Relaxed structures: R-3 ZnPdF6(01-12) on Pnma TaVO5(100)

3 cells of ZnPdF6(01-12) on 2 of TaVO5(100), with [01-1-1] along [010]; the film is strained by +3.6% and −4.7% in the plane and +0.3% along its normal. The learned potential PET-MAD placed the film on the substrate, for up to three pairs of terminations. DFT then relaxed up to 6 Å on each side of the interface, with the rest of the substrate held and the rest of the film rigid, and the same atoms of each slab alone.

The interface (108 F, 80 O, 18 Pd, 16 Ta, 16 V and 18 Zn atoms), relaxed in r2SCAN+rVV10:
256
Lattice="5.5396 0 0 0 13.9023 0 0 0 60.48" pbc="T T F"
O 4.163 6.663 7.446
O 4.163 13.614 7.446
V 4.144 0.295 8.905
V 4.144 7.246 8.905
O 0.03 1.33 9.131
O 2.696 1.305 9.103
O 0.03 8.281 9.131
O 2.696 8.257 9.103
O 4.145 5.915 10.074
O 4.145 12.866 10.074
Ta 1.382 2.151 10.211
Ta 1.382 9.102 10.211
O 0.051 3.513 10.634
O 2.739 3.493 10.616
O 2.739 10.444 10.616
O 0.051 10.465 10.634
Ta 4.153 4.487 11.368
Ta 4.153 11.439 11.368
O 1.392 1.106 11.714
O 1.392 8.057 11.714
O 2.74 5.681 12.363
O 5.529 5.711 12.373
O 2.74 12.632 12.363
O 5.529 12.662 12.373
V 1.376 6.563 12.682
V 1.376 13.514 12.682
O 4.152 3.55 13.152
O 4.152 10.501 13.152
O 1.385 0.178 14.275
O 1.385 7.129 14.275
V 4.155 3.281 14.86
V 4.155 10.232 14.86
O 0.007 2.395 15.249
O 2.763 2.395 15.249
O 0.007 9.347 15.249
O 2.763 9.347 15.249
O 4.155 4.744 15.745
O 4.155 11.696 15.745
Ta 1.385 1.099 16.004
Ta 1.385 8.05 16.004
O 0 0 16.698
O 2.77 0 16.698
O 0 6.951 16.698
O 2.77 6.951 16.698
Ta 4.155 5.852 17.391
Ta 4.155 12.804 17.391
O 1.385 2.207 17.651
O 1.385 9.158 17.651
O 2.777 4.556 18.147
O 5.533 4.556 18.147
O 2.777 11.507 18.147
O 5.533 11.507 18.147
V 1.385 3.67 18.535
V 1.385 10.622 18.535
O 4.155 6.773 19.12
O 4.155 13.724 19.12
O 1.385 3.298 20.218
O 1.385 10.249 20.218
V 4.155 0.195 20.803
V 4.155 7.146 20.803
O 0.007 1.08 21.192
O 2.763 1.08 21.192
O 0.007 8.031 21.192
O 2.763 8.031 21.192
O 4.155 5.682 21.688
O 4.155 12.634 21.688
Ta 1.385 2.377 21.947
Ta 1.385 9.328 21.947
O 0 3.476 22.641
O 2.77 3.476 22.641
O 0 10.427 22.641
O 2.77 10.427 22.641
Ta 4.155 4.574 23.334
Ta 4.155 11.526 23.334
O 1.385 1.269 23.594
O 1.385 8.22 23.594
O 2.777 5.871 24.09
O 5.533 5.871 24.09
O 2.777 12.822 24.09
O 5.533 12.822 24.09
V 1.385 6.756 24.478
V 1.385 13.707 24.478
O 4.155 3.654 25.063
O 4.155 10.605 25.063
O 1.396 0.162 26.183
O 1.367 6.953 26.186
V 4.164 3.236 26.746
V 4.28 10.043 26.653
O 3.158 8.821 26.768
O 0.267 9.397 26.793
O 5.47 2.271 27.147
O 2.763 2.419 27.157
O 4.307 4.843 27.547
O 3.989 11.456 27.738
Ta 1.51 8.019 27.791
Ta 1.406 0.955 28.012
O 5.496 7.295 28.581
O 1.828 9.682 28.748
O 2.875 13.876 28.656
O 2.746 6.999 28.753
O 0.061 13.709 28.767
Ta 4.288 5.87 29.121
Ta 4.16 12.494 29.286
O 1.369 2.251 29.441
O 2.99 4.616 29.87
O 0.219 4.896 29.908
O 5.37 11.092 29.958
V 1.525 3.804 30.238
V 1.438 10.489 30.185
O 2.611 11.764 30.276
F 4.309 7.161 31.083
O 1.549 9.276 31.303
F 4.535 12.925 31.472
F 4.292 3.109 31.584
O 1.567 3.573 31.835
F 0.469 1.444 32.525
F 3.584 10.377 32.539
F 3.318 0.976 32.622
F 0.689 6.151 32.596
F 3.534 5.373 32.727
F 0.715 11.226 32.714
Pd 4.546 6.955 33.023
Zn 1.804 9.431 33.191
Pd 4.535 11.899 33.182
Pd 4.48 2.369 33.29
Zn 1.69 0.229 33.392
Zn 1.751 4.656 33.399
F 5.521 8.572 33.436
F 2.872 7.788 33.499
F 2.789 12.547 33.703
F 5.536 3.807 33.982
F 5.515 13.338 33.964
F 2.936 3.174 34.065
F 4.767 6.496 34.884
F 4.665 11.024 34.884
F 1.934 10.127 35.045
F 4.733 1.599 35.067
F 1.954 5.574 35.116
F 1.955 0.988 35.156
F 1.175 7.909 36.244
F 1.2 3.269 36.296
F 3.901 4.097 36.328
F 3.862 8.685 36.253
F 1.183 12.535 36.269
F 3.853 13.297 36.282
Zn 4.96 2.48 36.816
Zn 4.954 7.098 36.802
Pd 2.188 9.425 36.83
Zn 4.957 11.734 36.807
Pd 2.188 0.165 36.86
Pd 2.196 4.8 36.855
F 0.504 0.898 37.397
F 3.198 1.686 37.414
F 0.504 5.532 37.397
F 3.198 6.32 37.414
F 0.504 10.167 37.397
F 3.198 10.954 37.414
F 2.444 4.048 38.589
F 2.444 8.682 38.589
F 2.444 13.316 38.589
F 5.188 3.225 38.678
F 5.188 7.859 38.678
F 5.188 12.493 38.678
F 4.429 0.952 39.849
F 4.429 5.586 39.849
F 4.429 10.22 39.849
F 1.581 1.738 39.863
F 1.581 6.372 39.863
F 1.581 11.006 39.863
Zn 2.666 0.16 40.432
Pd 5.436 2.477 40.431
Zn 2.666 4.794 40.432
Pd 5.436 7.111 40.431
Zn 2.666 9.429 40.432
Pd 5.436 11.745 40.431
F 3.751 3.215 40.993
F 0.905 4.003 41.01
F 3.751 7.849 40.993
F 0.905 8.637 41.01
F 3.751 12.484 40.993
F 0.905 13.271 41.01
F 0.151 1.731 42.185
F 0.151 6.365 42.185
F 0.151 10.999 42.185
F 2.895 0.908 42.273
F 2.895 5.542 42.273
F 2.895 10.176 42.273
F 2.136 3.269 43.445
F 2.136 7.903 43.445
F 2.136 12.537 43.445
F 4.828 4.055 43.459
F 4.828 8.689 43.459
F 4.828 13.323 43.459
Pd 3.143 0.16 44.027
Zn 0.373 2.477 44.028
Pd 3.143 4.794 44.027
Zn 0.373 7.112 44.028
Pd 3.143 9.428 44.027
Zn 0.373 11.746 44.028
F 1.459 0.898 44.589
F 4.152 1.686 44.606
F 1.459 5.532 44.589
F 4.152 6.32 44.606
F 1.459 10.167 44.589
F 4.152 10.954 44.606
F 3.398 4.048 45.78
F 3.398 8.682 45.78
F 3.398 13.316 45.78
F 0.602 3.225 45.869
F 0.602 7.859 45.869
F 0.602 12.493 45.869
F 5.383 0.952 47.041
F 5.383 5.586 47.041
F 5.383 10.22 47.041
F 2.535 1.738 47.055
F 2.535 6.372 47.055
F 2.535 11.006 47.055
Pd 0.85 2.472 47.612
Pd 0.85 7.106 47.612
Pd 0.85 11.74 47.612
Zn 3.626 0.177 47.66
Zn 3.626 4.811 47.66
Zn 3.626 9.445 47.66
F 4.713 3.219 48.195
F 1.876 3.98 48.223
F 4.713 7.853 48.195
F 1.876 8.614 48.223
F 4.713 12.487 48.195
F 1.876 13.248 48.223
F 1.089 1.661 49.338
F 1.089 6.295 49.338
F 1.089 10.929 49.338
F 3.851 0.918 49.508
F 3.851 5.553 49.508
F 3.851 10.187 49.508
F 3.001 3.309 50.764
F 0.227 4.019 50.769
F 3.001 7.944 50.764
F 0.227 8.653 50.769
F 3.001 12.578 50.764
F 0.227 13.287 50.769
Zn 1.289 2.396 51.133
Zn 1.289 7.03 51.133
Zn 1.289 11.664 51.133
Pd 4.081 0.168 51.319
Pd 4.081 4.802 51.319
Pd 4.081 9.436 51.319
F 2.411 0.972 51.9
F 5.165 1.663 51.886
F 2.411 5.606 51.9
F 5.165 6.297 51.886
F 2.411 10.241 51.9
F 5.165 10.931 51.886
F 4.282 4.078 53.019
F 4.282 8.712 53.019
F 4.282 13.346 53.019

The strained slab of R-3 ZnPdF6(01-12) alone (108 F, 18 Pd and 18 Zn atoms), relaxed in r2SCAN+rVV10:
144
Lattice="5.5396 0 0 0 13.9023 0 0 0 35.84" pbc="T T F"
F 4.297 3.182 7.134
F 4.298 7.816 7.134
F 4.297 12.45 7.134
F 3.433 0.967 8.284
F 0.632 1.661 8.253
F 3.434 5.601 8.284
F 0.632 6.295 8.254
F 3.433 10.235 8.284
F 0.632 10.929 8.253
Pd 4.509 2.467 8.838
Pd 4.509 7.101 8.838
Pd 4.509 11.736 8.838
Zn 1.76 0.243 9.028
Zn 1.76 4.877 9.028
Zn 1.76 9.511 9.028
F 2.831 3.256 9.384
F 0.044 3.97 9.38
F 2.831 7.89 9.384
F 0.044 8.604 9.38
F 2.831 12.524 9.384
F 0.044 13.238 9.38
F 4.75 1.734 10.648
F 4.75 6.368 10.648
F 4.75 11.002 10.648
F 1.963 0.982 10.82
F 1.963 5.616 10.82
F 1.963 10.25 10.82
F 1.181 3.299 11.94
F 1.181 7.933 11.94
F 1.181 12.567 11.94
F 3.869 4.06 11.962
F 3.869 8.694 11.962
F 3.869 13.328 11.962
Pd 2.197 0.174 12.543
Zn 4.963 2.471 12.49
Pd 2.197 4.808 12.543
Zn 4.963 7.106 12.49
Pd 2.197 9.442 12.543
Zn 4.963 11.74 12.49
F 0.511 0.905 13.091
F 3.205 1.693 13.108
F 0.511 5.539 13.091
F 3.205 6.327 13.108
F 0.511 10.174 13.091
F 3.205 10.961 13.108
F 2.451 4.055 14.283
F 2.451 8.689 14.283
F 2.451 13.323 14.283
F 5.195 3.232 14.371
F 5.195 7.866 14.371
F 5.195 12.5 14.371
F 4.436 0.958 15.543
F 4.436 5.593 15.543
F 4.436 10.227 15.543
F 1.588 1.745 15.557
F 1.588 6.379 15.557
F 1.588 11.013 15.557
Zn 2.673 0.167 16.126
Pd 5.443 2.484 16.125
Zn 2.673 4.801 16.126
Pd 5.443 7.118 16.125
Zn 2.673 9.435 16.126
Pd 5.443 11.752 16.125
F 3.758 3.222 16.687
F 0.912 4.01 16.704
F 3.758 7.856 16.687
F 0.912 8.644 16.704
F 3.758 12.491 16.687
F 0.912 13.278 16.704
F 0.158 1.737 17.878
F 0.158 6.372 17.878
F 0.158 11.006 17.878
F 2.902 0.915 17.967
F 2.902 5.549 17.967
F 2.902 10.183 17.967
F 2.143 3.276 19.138
F 2.143 7.91 19.138
F 2.143 12.544 19.138
F 4.835 4.062 19.153
F 4.835 8.696 19.153
F 4.835 13.33 19.153
Pd 3.15 0.167 19.721
Zn 0.38 2.484 19.721
Pd 3.15 4.801 19.721
Zn 0.38 7.118 19.721
Pd 3.15 9.435 19.721
Zn 0.38 11.752 19.721
F 1.466 0.905 20.283
F 4.16 1.693 20.299
F 1.466 5.539 20.283
F 4.16 6.327 20.299
F 1.466 10.174 20.283
F 4.16 10.961 20.299
F 3.405 4.055 21.474
F 3.405 8.689 21.474
F 3.405 13.323 21.474
F 0.609 3.232 21.563
F 0.609 7.866 21.563
F 0.609 12.5 21.563
F 5.39 0.958 22.734
F 2.542 1.745 22.748
F 5.39 5.593 22.734
F 2.542 6.379 22.748
F 5.39 10.227 22.734
F 2.542 11.013 22.748
Pd 0.857 2.479 23.306
Pd 0.857 7.113 23.306
Pd 0.857 11.747 23.306
Zn 3.632 0.183 23.353
Zn 3.632 4.817 23.353
Zn 3.632 9.452 23.353
F 4.72 3.226 23.888
F 1.883 3.986 23.917
F 4.72 7.86 23.888
F 1.883 8.621 23.917
F 4.72 12.494 23.888
F 1.883 13.255 23.917
F 1.097 1.668 25.031
F 1.097 6.302 25.031
F 1.097 10.936 25.031
F 3.858 0.925 25.201
F 3.858 5.559 25.201
F 3.858 10.194 25.201
F 3.008 3.316 26.457
F 0.234 4.026 26.462
F 3.008 7.95 26.457
F 0.234 8.66 26.462
F 3.008 12.585 26.457
F 0.234 13.294 26.462
Zn 1.296 2.403 26.826
Zn 1.296 7.037 26.826
Zn 1.296 11.671 26.826
Pd 4.088 0.175 27.013
Pd 4.088 4.809 27.013
Pd 4.088 9.443 27.013
F 2.418 0.979 27.593
F 5.172 1.669 27.58
F 2.418 5.613 27.593
F 5.172 6.303 27.58
F 2.418 10.248 27.593
F 5.172 10.938 27.58
F 4.289 4.085 28.712
F 4.289 8.719 28.712
F 4.289 13.353 28.712
